Relaxed structures: amorphous Si64N27O9 at 2.570 g/cm³

A learned potential made each cell by melting and quenching, and DFT then relaxed it at 0 K.

A cell of the glass, at a fixed density (N26O9Si62), relaxed in r2SCAN+rVV10:
97
Lattice="11.3274 0 0 0 11.3274 0 0 0 11.3274" pbc="T T T"
Si 4.733 1.22 0.037
N 8.854 7.676 0.042
O 1.581 1.991 0.128
Si 3.322 9.77 0.215
N 8.959 2.195 0.315
N 5.925 5.319 0.322
N 7.5 11.05 0.526
Si 4.646 7.937 0.717
O 10.936 9.493 0.724
Si 0.732 3.138 0.874
N 6.27 8.568 0.871
Si 7.429 4.962 1.056
Si 2.519 5.645 1.147
O 2.151 10.221 1.303
Si 7.797 7.905 1.428
O 1.721 4.236 1.492
Si 4.729 5.78 1.496
Si 0.751 9.595 1.873
Si 9.553 1.998 1.954
O 11.144 2.399 1.975
N 7.804 6.328 2.169
Si 7.867 10.832 2.183
Si 4.67 2.021 2.328
N 9.335 0.359 2.403
Si 6.598 3.326 2.417
O 0.895 8.099 2.468
N 8.235 9.146 2.587
Si 2.056 7.035 2.962
O 0.308 10.534 3.116
Si 6.013 0.419 3.443
Si 5.371 4.923 3.57
Si 8.434 2.993 3.704
Si 10.306 11.219 3.722
Si 8.064 6.009 3.872
Si 3.436 3.636 4.057
N 9.053 4.587 4.145
Si 1.464 5.154 4.296
Si 8.384 8.927 4.305
Si 3.534 8.339 4.375
O 10.692 1.277 4.5
N 6.481 5.806 4.568
Si 5.33 9.861 4.614
N 8.907 7.321 4.671
N 9.4 10.27 4.84
Si 7.255 1.505 5.112
Si 10.556 4.739 5.052
N 6.868 9.102 5.12
Si 2.01 9.696 5.658
Si 10.039 6.854 5.94
Si 10.882 1.755 6.062
Si 3.03 2.541 6.108
Si 8.661 11.224 6.133
N 10.641 3.467 6.272
Si 6.196 5.677 6.307
Si 4.023 6.997 6.315
Si 1.588 0.699 6.387
Si 1.869 6.123 6.406
Si 0.473 8.212 6.485
Si 6.423 3.184 6.596
Si 4.911 10.593 6.831
Si 6.775 9.258 6.863
N 9.602 1.081 6.991
N 8.241 10.066 7.317
Si 3.385 9.002 7.477
Si 4.516 1.439 7.572
Si 1.926 4.094 7.595
Si 10.875 4.003 7.97
N 7.334 2.789 8.081
Si 8.817 1.872 8.316
Si 10.029 6.156 8.3
Si 2.457 0.684 8.555
Si 0.168 9.185 8.622
Si 6.36 8.09 8.85
Si 8.465 10.264 9.017
Si 5.904 2.641 9.074
N 9.906 2.994 9.051
N 5.088 4.186 9.228
N 8.427 0.616 9.417
Si 3.303 4.157 9.411
Si 2.283 9.864 9.373
N 7.032 6.604 9.465
N 9.951 9.481 9.477
Si 0.332 7.096 9.662
Si 4.263 7.441 9.749
N 7.015 9.52 9.675
Si 5.663 5.663 9.987
Si 2.367 6.187 10.219
Si 8.587 6.368 10.155
Si 2.785 2.078 10.334
N 6.209 1.818 10.576
Si 9.586 3.513 10.684
Si 7.793 1.124 10.924
Si 10.277 8.516 10.909
N 8.543 4.85 11.027
O 11.072 3.945 11.202
Si 6.333 9.969 11.198
N 4.763 10.783 11.319

A cell of the glass, at a fixed density (N28O9Si66), relaxed in r2SCAN+rVV10:
103
Lattice="11.5583 0 0 0 11.5583 0 0 0 11.5583" pbc="T T T"
N 9.434 0.208 0.112
N 10.518 2.908 0.093
Si 6.357 5.23 0.082
Si 3.662 8.189 0.331
Si 9.093 3.919 0.473
Si 8.72 7.093 0.488
N 9.604 5.56 0.747
N 2.846 11.502 0.83
Si 10.457 8.554 0.862
Si 1.261 0.723 1.015
Si 0.317 3.601 1.042
Si 5.776 8.692 1.27
Si 6.272 11.02 1.421
Si 4.253 0.769 1.456
N 1.531 2.421 1.48
Si 4.134 5.34 1.488
Si 10.083 10.932 1.518
Si 6.583 3.274 1.567
N 8.299 3.131 1.797
N 0.038 0.105 2.146
N 11.178 7.487 2.102
Si 10.332 5.928 2.27
N 11.396 4.561 2.492
Si 7.958 7.461 2.64
Si 3.534 7.583 2.633
N 3.911 4.111 2.69
Si 2.67 2.828 2.786
Si 8.161 11.286 2.908
N 3.636 1.404 2.971
N 6.317 2.853 3.238
Si 5.786 7.031 3.346
N 8.997 6.208 3.39
Si 8.04 2.709 3.501
Si 0.238 8.196 3.586
N 1.227 9.628 3.561
Si 0.467 11.154 3.772
Si 5.226 3.985 3.897
Si 2.971 9.562 3.903
N 8.469 1.11 3.969
Si 0.724 4.737 4.018
Si 7.926 9.322 4.006
N 1.678 3.301 4.117
N 6.166 5.435 4.071
Si 1.942 6.645 4.125
Si 3.266 0.264 4.236
Si 7.929 5.459 4.543
N 1.567 0.644 4.628
N 8.574 3.838 4.692
Si 5.785 8.95 4.841
Si 10.067 9.291 4.829
N 10.612 10.982 4.756
N 10.76 2.21 5.028
Si 0.921 2.158 5.131
Si 9.71 0.838 5.174
O 4.559 3.519 5.297
N 11.222 4.964 5.456
Si 10.048 3.676 5.639
Si 4.995 11.532 5.833
Si 2.872 9.255 6.336
O 5.667 1.407 6.382
Si 2.39 6.92 6.417
O 1.132 2.711 6.649
Si 8.117 6.667 6.597
Si 4.928 2.841 6.737
Si 0.09 6.263 6.72
Si 9.998 8.06 6.745
N 9.206 0.771 6.84
Si 6.078 7.918 6.939
O 1.598 10.141 6.924
N 9.558 3.562 7.297
O 3.548 2.475 7.489
Si 4.892 9.903 7.478
Si 4.388 6.503 7.717
Si 9.023 2.067 8.014
Si 2.021 2.476 7.958
Si 0.953 11.152 8.019
Si 10.22 11.465 8.008
Si 9.052 5.072 8.111
Si 5.423 4.489 8.3
O 1.815 0.939 8.364
Si 9.42 9.338 8.684
N 7.514 2.314 8.86
Si 10.967 6.091 9.012
O 1.665 3.545 9.129
N 10.083 1.28 9.157
Si 7.442 4.023 9.285
Si 5.162 10.788 9.617
O 2.056 6.182 9.756
Si 7.258 9.47 9.785
Si 6.561 1.247 9.921
Si 1.092 4.871 9.942
Si 3.632 6.562 10.035
Si 11.104 8.433 10.149
Si 0.984 10.463 10.18
Si 4.491 4.412 10.548
Si 10.506 1.289 10.83
N 0.477 0.451 11.045
N 7.706 4.212 10.978
Si 6.758 7.543 11.038
Si 3.137 10.342 11.084
Si 7.823 11.32 11.166
Si 5.147 2.356 11.513
O 1.083 4.597 11.55

A cell of the glass, at a fixed density (N26O9Si62), relaxed in r2SCAN+rVV10:
97
Lattice="11.3274 0 0 0 11.3274 0 0 0 11.3274" pbc="T T T"
Si 4.596 4.588 0.143
Si 2.643 1.633 0.345
Si 6.119 2.709 0.355
Si 10.066 3.501 0.518
O 3.057 8.681 0.546
Si 0.882 0.208 0.801
Si 4.694 0.818 0.937
N 7.579 11.039 0.921
Si 0.442 6.945 1.384
Si 7.965 3.529 1.604
Si 2.345 3.212 2.065
Si 5.13 5.794 2.087
Si 3.196 8.24 2.103
Si 7.459 5.754 2.201
O 4.58 7.363 2.199
Si 10.123 9.091 2.155
Si 0.108 3.599 2.444
N 10.389 7.357 2.432
N 1.84 7.251 2.466
Si 7.392 10.74 2.633
Si 0.325 10.786 2.924
Si 4.3 11.007 2.95
N 8.62 9.555 2.957
N 3.18 9.635 3.165
N 5.832 10.135 3.23
Si 10.705 1.596 3.482
Si 8.443 2.239 3.511
Si 3.784 4.544 3.492
N 7.506 0.771 3.755
N 8.145 6.267 3.78
Si 3.035 1.75 3.851
Si 9.854 6.689 3.916
Si 1.763 6.677 4.112
N 4.112 3.09 4.396
Si 0.112 5.055 4.379
N 3.279 5.906 4.502
Si 8.738 9.222 4.643
Si 5.828 9.408 4.848
N 10.027 8.137 4.927
Si 2.922 9.281 4.907
N 7.231 8.494 5.091
Si 0.963 1.713 5.156
N 1.607 8.106 5.167
N 4.435 8.464 5.224
Si 7.353 6.817 5.263
Si 7.511 0.353 5.484
Si 7.584 3.172 5.472
O 5.846 6.185 5.475
Si 4.319 6.789 5.555
N 8.873 10.63 5.598
Si 5.186 2.711 5.688
N 5.958 10.846 5.87
Si 0.075 8.337 6.022
N 2.972 10.641 6.007
Si 0.836 3.779 6.288
Si 4.494 0.322 6.404
N 7.968 1.712 6.454
Si 1.383 11.232 6.524
N 0.134 9.971 6.605
N 8.358 6.474 6.653
O 3.511 6.663 6.988
Si 9.823 10.417 7.011
N 4.852 3.769 7.067
Si 8.312 4.767 7.054
Si 3.128 3.598 7.385
Si 9.506 7.49 7.638
N 9.981 0.501 7.933
Si 8.943 1.876 7.907
Si 10.331 3.826 7.946
N 8.985 9.167 7.894
N 1.523 0.702 8.093
Si 6.326 3.932 8.141
N 4.408 0.521 8.182
Si 2.974 1.542 8.528
Si 3.647 6.317 8.534
O 2.998 4.746 8.727
O 5.213 6.458 8.845
Si 6.004 0.215 8.991
Si 0.024 0.575 9.015
Si 7.723 9.829 8.978
Si 7.083 2.18 9.453
O 2.765 7.081 9.648
O 2.139 9.561 9.623
O 4.719 8.747 9.815
Si 6.03 5.401 9.867
Si 9.69 6.827 9.949
N 2.694 2.359 10.057
Si 11.036 4.808 10.133
Si 3.193 8.542 10.276
Si 0.718 10.128 10.272
Si 2.433 4.088 10.357
Si 6.31 8.596 10.374
Si 10.463 1.325 11.04
Si 8.857 10.789 11.005
Si 10.402 8.774 11.126
Si 7.587 6.629 11.155
Si 6.147 10.706 11.248

A cell of the glass, at a fixed density (N28O9Si66), relaxed in r2SCAN+rVV10:
103
Lattice="11.5583 0 0 0 11.5583 0 0 0 11.5583" pbc="T T T"
O 0.3 1.01 0.124
Si 8.13 3.739 0.181
Si 5.114 0.392 0.336
O 0.346 5.556 0.357
N 8.299 2.049 0.547
O 9.597 4.418 0.45
Si 7.231 9.738 0.542
Si 5.356 3.472 0.724
Si 9.229 8.263 0.74
Si 3.553 9.208 0.769
Si 10.727 0.088 0.936
O 4.238 4.529 1.195
N 5.22 1.848 1.287
N 6.861 4.163 1.254
N 4.164 10.805 1.263
O 0.524 3.162 1.437
Si 3.28 5.787 1.484
Si 7.316 7.232 1.619
Si 0.612 10.044 1.822
Si 0.573 4.7 1.875
Si 8.487 1.698 2.241
O 2.065 5.023 2.332
N 9.918 0.7 2.373
Si 3.794 7.714 2.655
Si 10.564 8.587 2.664
Si 6.816 9.329 2.726
O 11.061 5.212 2.944
N 1.835 10.805 2.908
Si 3.6 10.965 2.909
Si 5.553 1.703 2.964
Si 7.159 4.17 2.999
N 7.158 0.94 3.138
N 8.657 3.208 3.103
N 4.163 0.906 3.593
N 5.776 3.272 3.672
Si 6.91 6.342 3.728
Si 11.316 6.653 3.811
Si 8.771 9.44 3.919
Si 10.527 0.352 4.014
Si 2.031 7.024 4.132
Si 4.945 9.316 4.219
Si 1.05 10.8 4.498
Si 9.314 3.002 4.684
Si 7.546 0.627 4.841
N 10.696 1.9 4.778
N 9.09 11.058 4.821
Si 5.098 3.948 5.127
Si 4.111 1.002 5.348
Si 8.156 7.664 5.314
Si 3.512 5.695 5.464
N 8.046 2.125 5.616
Si 1.518 8.755 5.577
Si 5.77 11.08 5.782
N 4.13 2.651 5.859
Si 10.22 6.703 5.901
N 6.475 4.463 6.159
Si 4.905 7.505 6.151
Si 2.042 0.39 6.281
Si 11.34 2.325 6.396
Si 10.116 4.39 6.393
N 1.478 2.074 6.591
Si 9.565 10.439 6.601
Si 7.485 3.211 6.839
N 2.864 4.821 6.876
Si 11.168 8.662 6.923
Si 2.847 3.084 6.951
Si 6.237 5.818 7.313
Si 7.688 9.175 7.316
Si 3.031 8.476 7.362
N 8.91 3.947 7.58
Si 9.879 0.856 7.82
Si 6.214 10.849 8.011
N 6.695 2.505 8.212
N 7.714 6.22 8.191
Si 2.172 10.533 8.21
Si 3.626 4.882 8.464
N 5.349 4.992 8.566
Si 7.625 1.082 8.69
N 3.258 3.118 8.662
Si 8.671 4.998 8.923
Si 7.911 7.716 9.082
Si 2.794 6.946 9.246
Si 4.207 10.784 9.322
Si 6.181 3.709 9.381
Si 0.168 9.143 9.365
Si 10.421 11.046 9.611
N 10.098 5.705 9.693
Si 3.704 2.305 10.12
N 7.703 4.17 10.127
Si 9.99 7.526 10.085
Si 4.372 8.493 10.317
N 4.279 0.665 10.366
O 11.557 3.409 10.467
N 5.114 3.221 10.608
Si 10.754 4.757 10.923
Si 8.075 0.746 10.996
Si 6.479 7.863 10.952
N 9.617 11.431 11.116
O 2.433 2.525 11.162
Si 1.84 6.698 11.368
Si 0.868 2.495 11.538
Si 1.348 8.96 11.503
N 6.739 11.337 11.555

A cell of the glass, at a fixed density (N26O9Si62), relaxed in r2SCAN+rVV10:
97
Lattice="11.3274 0 0 0 11.3274 0 0 0 11.3274" pbc="T T T"
Si 8.529 9.36 0.329
Si 4.746 9.925 0.426
O 6.994 8.634 0.569
Si 2.803 11.144 0.599
Si 6.878 6.99 0.68
Si 11.046 1.278 0.822
Si 10.413 5.301 0.765
N 5.792 2.029 0.979
Si 0.71 10.315 1.123
Si 1.313 4.781 1.168
Si 2.557 6.796 1.333
Si 4.605 3.238 1.495
Si 5.793 0.423 1.75
N 4.091 7.058 2.186
N 6.925 6.433 2.325
N 3.362 2.374 2.402
N 9.755 5.202 2.406
Si 1.462 8.519 2.516
Si 3.893 8.796 2.474
Si 3.566 0.623 2.602
N 0.894 3.769 2.555
N 4.969 4.388 2.723
Si 9.126 9.664 2.714
Si 5.326 6.076 2.871
Si 9.822 1.475 3.052
Si 7.681 0.111 3.241
Si 8.369 5.945 3.206
Si 2.171 3.019 3.441
Si 10.925 4.483 3.429
Si 10.936 10.853 3.722
Si 1.939 0.156 4.288
N 10.182 2.998 4.315
O 7.996 4.742 4.287
Si 0.287 7.407 4.335
Si 9.246 7.831 4.271
Si 4.478 4.422 4.419
N 1.444 1.834 4.484
N 2.779 4.197 4.533
N 0.317 5.625 4.52
N 5.145 6.003 4.594
Si 4.631 9.223 4.666
Si 6.244 10.836 5.135
Si 8.743 3.632 5.22
O 5.442 0.953 5.316
Si 0.166 2.312 5.513
O 7.648 2.471 5.52
O 5.186 3.45 5.473
Si 1.547 4.897 5.563
Si 4.756 7.156 5.836
Si 6.096 2.264 6.001
Si 2.921 10.183 6.022
Si 10.241 10.859 5.979
Si 1.42 8.336 6.269
N 10.82 1.104 6.506
N 0.618 3.654 6.486
O 8.696 10.917 6.492
N 9.3 4.36 6.648
Si 2.701 6.499 6.693
Si 8.768 7.724 6.733
Si 10.795 8.935 7.238
Si 7.337 10.336 7.186
Si 8.116 5.458 7.404
N 7.445 8.627 7.467
O 6.032 2.114 7.608
Si 10.708 4.067 7.722
Si 5.703 5.443 7.943
Si 5.912 7.772 7.899
O 2.916 5.651 8.104
Si 10.948 1.211 8.252
Si 3.729 10.913 8.251
N 0.137 5.456 8.547
N 7.109 11.146 8.722
Si 5.777 0.993 8.809
N 10.426 2.734 8.851
N 8.851 5.296 8.944
Si 1.633 0.386 8.986
Si 10.122 6.491 8.967
N 10.014 0.018 9.19
Si 11.27 10.075 9.177
Si 1.761 5.576 9.269
Si 4.348 8.922 9.514
Si 8.421 11.312 9.902
Si 5.368 4.962 10.369
Si 2.413 7.595 10.395
N 8.217 1.608 10.535
Si 9.781 2.469 10.538
Si 8.262 4.875 10.486
N 6.805 3.988 10.579
Si 6.615 2.267 10.763
Si 2.48 3.83 10.762
Si 0.406 8.667 10.888
Si 1.781 1.615 10.974
Si 9.81 7.351 11.124
N 9.564 4.031 11.218
N 8.216 6.397 11.23
N 4.173 4.013 11.253
O 5.566 6.368 11.253

A cell of the glass, at a fixed density (N28O9Si66), relaxed in r2SCAN+rVV10:
103
Lattice="11.5583 0 0 0 11.5583 0 0 0 11.5583" pbc="T T T"
N 0.497 8.178 0.043
N 10.465 5.823 0.139
N 1.232 3.866 0.236
N 2.82 6.427 0.351
Si 4.496 6.933 0.404
N 11.434 1.488 0.527
O 8.391 11.069 0.553
Si 10.886 9.303 0.769
Si 3.864 9.751 0.784
Si 1.016 0.24 1.04
N 9.234 3.386 1.007
Si 1.726 7.609 1.155
N 7.34 5.503 1.469
Si 10.304 2.184 1.74
Si 10.616 6.483 1.785
N 9.948 8.133 1.758
N 2.69 8.913 1.843
N 0.076 10.507 1.81
Si 5.043 1.631 1.916
Si 1.411 3.501 1.965
N 4.981 6.924 2.076
Si 7.901 10.674 2.101
Si 5.555 10.877 2.126
Si 8.465 4.412 2.159
N 0.76 6.654 2.236
Si 2.692 1.596 2.325
N 11.42 3.09 2.724
N 9.781 5.391 2.82
Si 6.489 6.338 2.763
Si 8.805 8.603 3.025
Si 1.832 5.485 3.064
Si 9.199 0.636 3.322
N 7.756 3.38 3.325
Si 3.866 6.554 3.458
Si 11.085 10.78 3.509
Si 6.048 3.019 3.578
N 7.569 7.484 3.552
Si 2.662 9.546 3.56
Si 10.648 4.233 3.826
Si 4.776 10.194 4.243
Si 5.294 5.04 4.443
Si 2.549 1.636 4.685
Si 8.685 3.466 4.842
Si 10.387 8.934 4.847
Si 1.374 11.226 4.762
Si 0.736 5.081 5.071
Si 2.89 7.971 5.17
Si 7.35 7.253 5.293
Si 4.373 0.47 5.568
Si 8.374 1.259 5.555
Si 0.663 7.345 5.606
Si 6.124 1.931 5.655
Si 7.267 4.98 5.89
Si 5.905 9.02 5.994
Si 1.799 3.34 6.21
Si 3.793 4.623 6.326
O 7.092 10.104 6.42
Si 10.246 9.978 7.031
Si 0.843 11.067 7.086
Si 8.103 11.096 7.246
Si 8.508 6.836 7.322
N 0.51 7.271 7.414
Si 5.092 3.131 7.501
N 7.939 5.194 7.545
Si 4.244 8.685 7.736
Si 4.183 0.357 7.883
Si 0.734 1.82 7.851
Si 3.87 6.368 7.905
Si 10.507 7.831 7.93
O 10.641 1.899 7.955
N 3.888 2.07 8.231
Si 1.641 6.469 8.37
O 7.678 7.714 8.446
Si 2.581 10.326 8.534
O 8.263 2.659 8.785
N 5.885 3.918 8.9
Si 7.592 4.168 8.896
Si 6.091 11.377 9.211
Si 9.683 2.031 9.264
N 1.338 2.182 9.498
O 10.443 7.563 9.549
Si 4.772 5.03 9.636
Si 3.05 2.449 9.684
Si 5.371 9.119 9.834
N 1.072 5.95 9.885
Si 7.533 8.431 9.895
O 8.645 9.624 9.946
O 9.583 0.539 9.985
N 10.47 3.257 10.194
N 3.373 4.122 10.163
N 8.125 4.827 10.401
Si 11.362 6.866 10.665
N 3.541 1.187 10.783
Si 0.381 2.67 10.873
Si 9.416 10.697 10.9
Si 2.63 11.201 10.89
Si 2.164 5.079 10.988
N 5.484 5.875 10.976
Si 5.249 1.1 11.161
Si 9.616 4.357 11.187
O 7.743 7.415 11.158
N 4.574 8.55 11.31
Si 7.173 5.89 11.368
